Relaxed structures from a DFT study of one V atom on free-standing monolayer 1T-HfS2 with one S vacancy in the upper face

They can include metastable forms and reference structures, such as a clean host or a free molecule. Learned potentials proposed many of the starting structures, and made any amorphous part.

A slab (Hf16S31V, net moment 1 μB), relaxed in r2SCAN+rVV10:
48
Lattice="14.5334 0 0 -7.2667 12.5863 0 0 0 17" pbc="T T F"
S -5.334 11.591 6.708
S 5.325 11.591 6.722
S 7.264 8.168 6.795
S -0.006 2.11 6.929
S 3.702 2.126 7.012
S 10.827 2.124 7.017
S -1.853 5.228 7.04
S 1.845 5.231 7.048
S -3.645 8.357 6.987
S -0.003 8.393 7.026
S 3.632 8.36 6.989
S -1.766 11.601 7.017
S 1.764 11.6 7.008
S 7.264 2.118 7.142
S 5.464 5.193 7.088
S 9.068 5.193 7.103
Hf 7.264 10.441 7.718
Hf 1.859 1.06 8.238
Hf 12.67 1.055 8.243
Hf -3.595 10.486 8.321
Hf 3.594 10.489 8.332
Hf 5.462 7.328 8.427
Hf 9.067 7.324 8.428
Hf 5.455 1.046 8.548
Hf -0.001 4.191 8.453
Hf 3.637 4.205 8.537
Hf 10.899 4.198 8.545
Hf -1.819 7.328 8.453
Hf 1.821 7.329 8.453
Hf 0.001 10.481 8.469
Hf 9.072 1.045 8.551
Hf 7.263 4.189 8.612
S 5.617 9.63 9.665
S 8.917 9.632 9.654
S 1.763 3.02 9.848
S 12.768 3.021 9.845
S -3.794 12.533 9.827
S 3.79 12.534 9.835
S -0.003 6.278 9.893
S 3.649 6.325 9.927
S 10.875 6.326 9.927
S 7.265 6.369 9.936
S -1.877 9.458 9.862
S 1.869 9.454 9.857
S 5.421 3.126 10.003
S 9.106 3.125 10.015
S -0.006 12.545 9.979
V 7.266 11.38 10.292

A slab (Hf16S31V, net moment 3 μB), relaxed in r2SCAN+rVV10:
48
Lattice="14.5334 0 0 -7.2667 12.5863 0 0 0 17" pbc="T T F"
V 5.422 9.387 6.602
S 3.79 2.189 7.293
S 10.758 2.155 7.275
S 7.293 8.235 7.262
S 5.504 11.574 7.345
S 0.006 2.035 7.44
S 7.269 2.104 7.447
S 1.824 5.233 7.422
S 9.078 5.22 7.423
S -1.835 5.25 7.425
S 5.465 5.255 7.428
S 3.551 8.321 7.353
S -3.64 8.395 7.418
S -0.007 8.381 7.417
S -1.824 11.545 7.447
S 1.839 11.519 7.428
S -5.567 11.564 7.523
Hf 2.079 1.219 8.582
Hf 12.465 1.165 8.572
Hf 7.213 10.187 8.725
Hf 0.009 4.222 8.834
Hf 0.039 10.445 8.84
Hf 5.531 1.035 8.898
Hf 9.044 1.014 8.877
Hf 7.269 4.236 8.931
Hf 3.675 4.323 8.903
Hf 10.862 4.28 8.906
Hf 9.048 7.338 8.877
Hf -1.819 7.354 8.868
Hf 1.835 7.368 8.893
Hf 5.421 7.383 8.856
Hf 3.734 10.438 8.864
Hf -3.648 10.465 8.862
S 10.979 0.047 10.228
S 3.562 0.065 10.227
S 12.705 3.042 10.199
S 1.825 3.066 10.223
S 5.437 3.145 10.315
S 9.094 3.13 10.306
S -0.013 6.268 10.301
S 7.249 6.296 10.333
S 10.889 6.309 10.333
S 9.04 9.445 10.286
S -1.833 9.451 10.298
S 1.822 9.46 10.311
S 0.013 12.569 10.334
S 3.622 6.309 10.363
S 5.494 9.467 10.398

A slab (Hf16S31V, net moment 3 μB), relaxed in r2SCAN+rVV10:
48
Lattice="14.5334 0 0 -7.2667 12.5863 0 0 0 17" pbc="T T F"
V 14.531 0.001 6.756
S 3.681 2.127 7.224
S 10.847 2.128 7.222
S -0.002 2.218 7.177
S 7.264 8.334 7.223
S -5.349 11.48 7.178
S 5.344 11.479 7.177
S -1.831 5.264 7.335
S 1.827 5.264 7.335
S -3.625 8.373 7.335
S 3.621 8.373 7.336
S -1.797 11.541 7.336
S 1.792 11.54 7.336
S 7.265 2.107 7.356
S 5.455 5.241 7.355
S 9.074 5.241 7.354
S -0.002 8.392 7.352
Hf 1.917 1.109 8.546
Hf 12.612 1.108 8.544
Hf 7.264 10.372 8.545
Hf 5.467 1.037 8.787
Hf 9.062 1.037 8.786
Hf -0.002 4.201 8.77
Hf 3.63 4.22 8.785
Hf 7.265 4.197 8.819
Hf 10.9 4.219 8.783
Hf -1.819 7.343 8.786
Hf 1.815 7.343 8.786
Hf 5.427 7.333 8.785
Hf 9.102 7.333 8.784
Hf -3.631 10.488 8.771
Hf -0.002 10.491 8.786
Hf 3.627 10.487 8.771
S 3.544 0.031 10.148
S 10.986 0.031 10.147
S 1.796 3.058 10.147
S 12.732 3.057 10.146
S 5.517 9.502 10.147
S 9.011 9.501 10.147
S 7.265 0.004 10.244
S 5.431 3.138 10.218
S 9.099 3.138 10.217
S -0.002 6.269 10.221
S 3.633 6.293 10.243
S 7.264 6.315 10.217
S 10.895 6.292 10.242
S -1.841 9.453 10.222
S 1.836 9.453 10.222

A slab (Hf16S31V, net moment 1 μB), relaxed in r2SCAN+rVV10:
48
Lattice="14.5334 0 0 -7.2667 12.5863 0 0 0 17" pbc="T T F"
S 3.834 2.212 6.943
S 10.696 2.213 6.945
S 7.265 8.317 7.031
S -5.436 11.52 7.004
S 5.434 11.52 7.005
S 7.265 2.151 7.076
S -1.815 5.252 7.113
S 1.811 5.251 7.114
S 5.471 5.283 7.134
S 9.06 5.284 7.138
S -3.634 8.358 7.084
S -0.002 8.377 7.099
S 3.63 8.359 7.081
S -1.794 11.557 7.071
S 1.79 11.558 7.07
S -0.003 1.986 7.397
Hf 2.189 1.036 8.225
Hf 12.339 1.037 8.227
Hf 7.265 10.325 8.31
Hf -1.821 7.356 8.54
Hf 1.817 7.36 8.537
Hf -3.584 10.463 8.491
Hf -0.003 10.494 8.489
Hf 3.582 10.464 8.488
Hf 5.548 1.082 8.555
Hf 8.98 1.082 8.554
Hf 3.653 4.223 8.554
Hf 7.264 4.223 8.604
Hf 10.875 4.222 8.558
Hf -0.002 4.331 8.584
Hf 5.412 7.314 8.596
Hf 9.117 7.315 8.598
S 3.628 0 9.922
S 10.899 -0.001 9.922
V -0.001 1.63 9.867
S 1.888 3.073 9.931
S 12.64 3.072 9.931
S 5.504 9.54 9.895
S 9.024 9.54 9.897
S 5.452 3.148 10.005
S 9.074 3.149 10.008
S -3.633 6.309 10.033
S 3.626 6.308 10.029
S 7.263 6.326 10.038
S -1.82 9.459 9.963
S 1.815 9.46 9.959
S -0.002 12.558 10.011
S -0.002 6.309 10.057

A slab (Hf16S31V, net moment 3 μB), relaxed in r2SCAN+rVV10:
48
Lattice="14.5334 0 0 -7.2667 12.5863 0 0 0 17" pbc="T T F"
V -0.003 4.194 6.489
S 3.756 2.199 7.388
S 10.773 2.199 7.389
S 7.265 8.216 7.387
S -0.002 2.076 7.504
S 7.265 2.123 7.499
S 5.45 5.226 7.538
S 9.079 5.226 7.538
S -3.622 8.369 7.527
S -0.002 8.364 7.535
S 3.618 8.369 7.527
S -1.814 11.542 7.485
S 1.81 11.542 7.485
S -1.8 5.237 7.558
S 1.795 5.237 7.558
S -5.533 11.603 7.557
S 5.528 11.603 7.558
Hf 2.112 1.183 8.737
Hf 12.417 1.183 8.739
Hf 7.264 10.173 8.703
Hf -3.626 10.488 8.932
Hf -0.002 10.506 8.925
Hf 3.621 10.488 8.932
Hf 5.533 1.036 8.965
Hf 8.996 1.036 8.966
Hf 3.711 4.216 9.042
Hf 7.264 4.188 9.015
Hf 10.817 4.216 9.043
Hf 5.402 7.271 9.001
Hf 9.127 7.271 9.002
Hf -1.811 7.412 9.019
Hf 1.807 7.412 9.019
Hf -0.002 4.214 9.256
S 3.594 0.036 10.339
S 10.935 0.036 10.34
S 5.516 9.483 10.329
S 9.013 9.483 10.329
S 1.849 3.02 10.42
S 12.68 3.02 10.421
S 7.264 6.295 10.433
S -1.831 9.487 10.42
S 1.827 9.487 10.42
S -0.002 12.571 10.443
S 5.459 3.121 10.453
S 9.07 3.121 10.453
S -3.619 6.291 10.465
S -0.002 6.347 10.511
S 3.614 6.29 10.465

A slab (Hf16S31V, net moment 5 μB), relaxed in r2SCAN+rVV10:
48
Lattice="14.5334 0 0 -7.2667 12.5863 0 0 0 17" pbc="T T F"
V 12.685 1.067 6.43
S 3.68 2.143 7.485
S 7.25 8.328 7.486
S -3.65 8.374 7.519
S -0.007 8.395 7.516
S -5.495 11.563 7.526
S -1.811 11.56 7.519
S -0.076 2.038 7.598
S 7.301 2.102 7.604
S 10.935 2.078 7.64
S -1.838 5.208 7.591
S 1.8 5.228 7.572
S 5.462 5.237 7.603
S 9.097 5.212 7.604
S 3.639 8.413 7.572
S 1.837 11.574 7.591
S 5.463 11.633 7.598
Hf 1.987 1.096 8.852
Hf 7.31 10.317 8.852
Hf -3.626 10.484 8.942
Hf 5.49 1.049 9.018
Hf 3.653 4.219 9.038
Hf 1.81 7.345 8.966
Hf 5.439 7.313 9.038
Hf 9.103 7.307 9.018
Hf -1.831 7.37 8.96
Hf -0.032 10.487 8.96
Hf 9.007 1.013 9.119
Hf 7.274 4.191 9.073
Hf -0.009 4.28 9.062
Hf 10.893 4.279 9.119
Hf 3.555 10.453 9.062
Hf 12.602 1.115 9.256
S 1.785 3.06 10.384
S -5.477 9.491 10.395
S -1.837 9.451 10.402
S 5.509 9.51 10.385
S -3.691 12.584 10.395
S 5.436 3.132 10.48
S 9.096 3.139 10.496
S -3.61 6.349 10.509
S -0.008 6.328 10.453
S 3.614 6.304 10.474
S 7.272 6.312 10.48
S 1.782 9.429 10.453
S -0.037 12.538 10.509
S -1.771 3.181 10.569
S 3.626 12.529 10.57

A slab (Hf16S31V, net moment 1 μB), relaxed in r2SCAN+rVV10:
48
Lattice="14.5334 0 0 -7.2667 12.5863 0 0 0 17" pbc="T T F"
S -0.002 2.179 6.665
S -5.481 11.495 6.826
S 5.477 11.495 6.826
S 3.731 2.177 6.872
S 10.798 2.177 6.872
S -1.873 5.281 6.901
S 1.869 5.281 6.902
S 7.265 8.265 6.929
S 7.265 2.111 7.024
S 5.477 5.244 7.013
S 9.052 5.244 7.012
S -3.671 8.363 6.975
S -0.002 8.409 6.958
S 3.666 8.363 6.975
S -1.819 11.567 6.953
S 1.815 11.567 6.953
Hf 1.84 1.083 8.003
Hf 12.689 1.083 8.003
Hf -0.002 4.23 8.219
Hf 7.265 10.307 8.168
Hf 5.446 1.061 8.44
Hf 9.083 1.061 8.44
Hf 3.642 4.197 8.399
Hf 10.887 4.197 8.399
Hf -1.808 7.339 8.376
Hf 1.804 7.339 8.376
Hf -3.621 10.484 8.358
Hf -0.002 10.503 8.392
Hf 3.617 10.484 8.358
Hf 7.265 4.181 8.515
Hf 5.413 7.287 8.482
Hf 9.116 7.287 8.482
S 3.44 0.041 9.709
S 11.09 0.041 9.709
S -1.743 3.045 9.753
S 1.739 3.045 9.754
S -0.002 6.236 9.787
S -1.84 9.458 9.821
S 1.836 9.458 9.821
S 5.518 9.524 9.783
S 9.011 9.524 9.783
S 7.265 0 9.862
S 5.399 3.126 9.906
S 9.13 3.126 9.906
S -3.596 6.284 9.873
S 3.591 6.284 9.873
S 7.265 6.298 9.923
V -0.002 1.542 10.335

A slab (Hf16S31V, net moment 1 μB), relaxed in r2SCAN+rVV10:
48
Lattice="14.5334 0 0 -7.2667 12.5863 0 0 0 17" pbc="T T F"
S 5.404 11.535 6.665
S 0.076 2.131 6.827
S -5.403 11.622 6.826
S 3.767 2.199 6.929
S 10.805 2.182 6.872
S 7.272 8.302 6.871
S 3.652 8.363 6.902
S 1.782 11.604 6.902
S 7.277 2.161 7.013
S -1.818 5.267 6.953
S 1.883 5.266 6.975
S 5.489 5.256 7.012
S 9.096 5.275 7.025
S -3.635 8.414 6.954
S 0.008 8.419 6.959
S -1.785 11.62 6.975
Hf 12.699 1.091 8.004
Hf 7.275 10.488 8.002
Hf 1.999 1.177 8.168
Hf 3.628 10.509 8.219
Hf 9.101 1.095 8.4
Hf 0.021 4.248 8.358
Hf 10.914 4.225 8.44
Hf -1.805 7.373 8.392
Hf 1.838 7.391 8.376
Hf 5.479 7.37 8.398
Hf 9.096 7.375 8.44
Hf -3.598 10.516 8.358
Hf 0.033 10.518 8.376
Hf 5.539 1.084 8.482
Hf 7.304 4.241 8.515
Hf 3.688 4.291 8.482
S -1.732 2.998 9.71
S 8.975 9.623 9.709
S 11.051 0.022 9.754
S 3.55 0.057 9.783
S 1.804 3.081 9.783
S 0.02 6.303 9.822
S -1.819 9.487 9.822
S 1.89 9.506 9.788
S 5.524 9.593 9.753
S 7.319 0.008 9.874
S 5.47 3.182 9.923
S 9.15 3.153 9.907
S -3.609 6.331 9.862
S 3.646 6.37 9.873
S 7.284 6.383 9.906
V 5.957 11.851 10.335

A slab (Hf16S31V, net moment 1 μB), relaxed in r2SCAN+rVV10:
48
Lattice="14.5334 0 0 -7.2667 12.5863 0 0 0 17" pbc="T T F"
S 10.667 2.126 6.661
S -2.102 5.515 6.679
S 0.095 1.763 6.786
S 8.951 5.253 6.949
S 7.207 8.16 6.926
S 5.479 11.445 6.89
S 7.199 2.119 7.01
S 3.711 2.23 7.018
S -3.675 8.38 7.029
S -1.82 11.539 7.011
S 1.793 11.485 6.969
S 0.066 8.314 7.102
S 3.59 8.269 7.122
S -5.511 11.57 7.103
S 5.374 5.192 7.169
V -0.622 3.904 7.41
S 1.514 5.056 7.632
Hf 12.472 1.147 7.885
Hf 10.887 4.249 8.203
Hf 7.25 10.161 8.172
Hf 2.003 1.196 8.289
Hf 9.036 1.057 8.369
Hf -1.843 7.3 8.444
Hf -0.021 10.498 8.421
Hf 3.639 10.496 8.404
Hf 5.511 1.004 8.518
Hf 7.309 4.176 8.524
Hf 9.087 7.246 8.505
Hf -3.641 10.439 8.455
Hf 5.394 7.247 8.623
Hf 3.749 4.183 8.732
Hf 1.805 7.453 8.679
S -1.631 3.105 9.455
S 11.055 0.108 9.661
S 9.193 3.126 9.804
Hf 0.408 4.463 9.786
S 8.991 9.442 9.822
S 5.511 9.528 9.833
S -3.681 12.564 9.831
S 10.937 6.181 9.863
S -1.85 9.463 9.868
S 0.059 12.58 9.916
S 5.538 3.075 10.032
S 7.296 6.257 9.997
S 1.853 9.584 9.96
S 3.589 6.283 10.134
S 2.081 2.787 10.281
S -0.078 6.756 10.338
